Relaxed point defects in NdAlO3 (Imma)

Each is one defect in a periodic cell, named by the atoms that it adds and removes. Nearby atoms may have rearranged, and its site needn't be the most stable one. Unless it was free, the lattice is the bulk crystal's, which may come from another functional.

One interstitial Li atom (Al16LiNd16O48, charge +1), loosely relaxed in r2SCAN:
81
Lattice="10.592 0 0 5.296 -7.4992 5.3434 5.296 -7.4992 -5.3434" pbc="T T T"
O 9.161 -7.728 -4.097
O 14.444 -7.69 -4.069
O 11.817 -7.735 -3.954
O 6.453 -7.671 -3.855
O 7.949 -5.641 -2.967
O 13.175 -5.615 -2.981
Nd 10.508 -9.368 -2.706
Al 13.211 -7.485 -2.681
Nd 5.385 -5.658 -2.665
Al 7.959 -3.777 -2.654
Nd 15.723 -9.376 -2.632
Al 7.95 -7.476 -2.624
Nd 10.655 -5.62 -2.648
O 7.932 -9.36 -2.419
O 13.242 -9.378 -2.376
O 9.373 -11.422 -1.472
O 4.126 -4.117 -1.463
O 14.654 -11.451 -1.41
O 9.346 -7.304 -1.401
O 14.629 -7.288 -1.388
O 9.367 -3.966 -1.418
O 11.979 -7.268 -1.29
O 12.013 -11.485 -1.236
O 17.313 -11.45 -1.232
O 6.709 -7.286 -1.216
O 6.751 -4.044 -1.22
O 12.013 -3.935 -1.211
Li 3.914 -2.511 -0.973
O 5.423 -1.905 -0.382
O 10.663 -9.372 -0.275
O 15.9 -9.376 -0.278
O 10.518 -1.865 -0.236
Al 21.094 -14.955 0.02
Nd 13.344 -13.11 -0.024
Nd 18.571 -13.113 -0.016
Al 10.597 -11.252 -0.016
Al 15.903 -11.244 0.022
Nd 7.889 -9.369 0.008
Nd 13.219 -9.385 0.01
Al 5.312 -7.509 0.041
Al 10.613 -7.489 -0.026
Nd 8.035 -5.662 0.031
Nd 13.317 -5.618 -0.032
Al 5.387 -3.847 0.035
Al 10.557 -3.777 0.015
Nd 7.879 -1.881 0.02
O 10.529 -13.111 0.274
O 15.891 -13.113 0.308
O 10.571 -5.629 0.295
Nd 2.247 -1.753 0.283
O 5.3 -5.661 0.371
O 3.833 -3.454 1.114
O 9.189 -11.005 1.234
O 14.498 -11.035 1.27
O 9.231 -7.738 1.279
O 14.524 -7.738 1.299
O 9.139 -3.572 1.258
O 11.852 -11.072 1.42
O 17.145 -10.987 1.441
O 11.906 -7.678 1.356
O 6.588 -7.789 1.459
O 6.507 -3.552 1.463
O 11.758 -3.527 1.474
O 7.91 -5.657 2.416
O 13.248 -5.594 2.356
Nd 10.678 -9.314 2.475
Al 7.954 -11.26 2.662
Nd 15.809 -9.386 2.679
Al 7.98 -7.545 2.725
Al 13.262 -7.472 2.669
Nd 5.384 -5.658 2.747
Nd 10.652 -5.615 2.701
Al 7.924 -3.771 2.683
Al 2.648 -3.745 2.66
O 13.23 -9.381 2.96
O 8.078 -9.406 3.11
O 14.614 -7.281 3.948
O 9.358 -7.247 3.951
O 11.985 -7.245 4.043
O 6.68 -7.32 4.148
Al 10.59 -7.511 5.321
